Relaxed point defects in ZrGeSb (P4/nmm)

Each is one defect in a periodic cell, named by the atoms that it adds and removes. Nearby atoms may have rearranged, and its site needn't be the most stable one. Unless it was free, the lattice is the bulk crystal's, which may come from another functional.

One interstitial H atom (Ge12HSb12Zr12), relaxed in r2SCAN with the lattice free:
37
Lattice="7.6564 0 0 -11.4846 0 8.7106 0 -11.4832 0" pbc="T T T"
H 2.861 -6.733 1.486
Zr 0.95 -10.559 2.164
Zr 4.771 -10.559 2.164
Zr -2.864 -6.733 2.176
Zr 0.928 -6.733 2.176
Zr 0.95 -2.906 2.164
Zr 4.771 -2.906 2.164
Sb -0.968 -8.651 3.381
Sb 2.861 -8.667 3.429
Sb -0.968 -4.814 3.381
Sb 2.861 -4.798 3.429
Sb -0.968 -0.991 3.373
Sb 2.861 -0.991 3.385
Sb -6.702 -10.57 5.311
Sb -2.889 -10.57 5.311
Sb -6.712 -6.733 5.315
Sb -2.879 -6.733 5.315
Sb -6.702 -2.895 5.311
Sb -2.889 -2.895 5.311
Zr -0.968 -8.685 6.514
Zr -4.796 -8.648 6.543
Zr -4.796 -4.817 6.543
Zr -0.968 -4.78 6.514
Zr -4.796 -0.991 6.539
Zr -0.968 -0.991 6.528
Ge -8.624 -6.733 8.508
Ge -8.624 -10.566 8.701
Ge -4.796 -10.573 8.708
Ge -10.551 -8.656 8.701
Ge -6.697 -8.656 8.701
Ge -4.796 -6.733 8.708
Ge -10.551 -4.809 8.701
Ge -6.697 -4.809 8.701
Ge -8.624 -2.899 8.701
Ge -4.796 -2.892 8.708
Ge -10.535 -0.991 8.705
Ge -6.713 -0.991 8.705
